Relaxed structures: P63/mmc TaS2(0001) on Fm-3m NiSi2(111)

4 cells of TaS2(0001) on 3 of NiSi2(111), with [2-1-10] along [1-21]; the film is strained by −0.9% and −0.9% in the plane and +1.0% along its normal. The learned potential PET-MAD placed the film on the substrate, for up to three pairs of terminations. DFT then relaxed up to 6 Å on each side of the interface, with the rest of the substrate held and the rest of the film rigid, and the same atoms of each slab alone.

The interface (12 Ni, 16 S, 24 Si and 8 Ta atoms), relaxed in r2SCAN+rVV10:
60
Lattice="0 6.5824 0 -5.7006 -3.2912 0 0 0 35.84" pbc="T T F"
Si -1.903 -1.093 6.874
Si -3.804 2.198 6.874
Si -0.003 2.198 6.874
Ni -3.804 0.004 7.634
Ni -0.004 0.004 7.634
Ni -1.904 3.296 7.634
Si -3.804 -2.189 8.355
Si -1.903 1.102 8.355
Si -0.003 4.393 8.355
Si -3.803 0.001 9.922
Si -0.003 0.001 9.922
Si -1.903 3.292 9.922
Ni -3.803 -2.193 10.719
Ni -1.903 1.099 10.719
Ni -0.003 4.39 10.719
Si -1.902 -1.096 11.468
Si -3.802 2.196 11.468
Si -0.002 2.196 11.468
Si -3.799 -2.193 13.039
Si -5.692 1.097 13.039
Si -1.897 1.091 13.039
Ni -3.785 2.205 13.78
Ni -0.013 2.198 13.78
Ni -1.893 5.468 13.78
Si -3.8 0.001 14.548
Si 0 0 14.567
Si -1.9 3.292 14.671
Si -3.787 2.208 16.183
Si -0.021 2.203 16.185
Si -1.9 5.468 16.183
Ni -3.803 0.002 16.764
Ni -0.002 0.002 16.798
Ni -1.902 3.294 16.985
Si -3.906 -2.117 17.681
Si -1.915 0.972 17.676
Si -5.586 1.15 17.677
S -4.706 -1.663 19.898
S -1.917 0.056 19.891
S -4.804 1.611 19.891
S -1.909 3.292 19.953
Ta -3.804 0.008 21.474
Ta -0.971 1.682 21.496
Ta -3.775 3.279 21.494
Ta -0.984 4.918 21.491
S -4.751 -1.653 23.02
S -1.911 0.009 23.025
S -4.773 1.64 23.025
S -1.91 3.292 23.086
S -2.863 -1.652 25.994
S -0.013 -0.007 25.994
S -2.863 1.639 25.994
S -0.013 3.285 25.994
Ta -3.815 -0.009 27.55
Ta -0.964 1.637 27.55
Ta -3.815 3.282 27.55
Ta -0.964 4.928 27.55
S -2.865 -1.652 29.12
S -0.015 -0.007 29.12
S -2.865 1.639 29.12
S -0.015 3.284 29.12

The strained slab of P63/mmc TaS2(0001) alone (16 S and 8 Ta atoms), relaxed in r2SCAN+rVV10:
24
Lattice="0 6.5824 0 -5.7006 -3.2912 0 0 0 22.4" pbc="T T F"
S -4.754 -1.644 6.583
S -1.904 0.002 6.585
S -4.753 1.647 6.585
S -1.904 3.292 6.586
Ta -3.807 -0.005 8.151
Ta -0.954 1.641 8.151
Ta -3.808 3.289 8.151
Ta -0.956 4.934 8.151
S -4.755 -1.646 9.712
S -1.905 0 9.711
S -4.754 1.645 9.71
S -1.905 3.29 9.71
S -2.855 -1.645 12.687
S -0.005 0 12.687
S -2.855 1.646 12.687
S -0.005 3.291 12.687
Ta -3.807 -0.002 14.242
Ta -0.957 1.643 14.242
Ta -3.807 3.289 14.242
Ta -0.957 4.935 14.242
S -2.858 -1.646 15.813
S -0.007 0 15.813
S -2.858 1.646 15.813
S -0.007 3.291 15.813
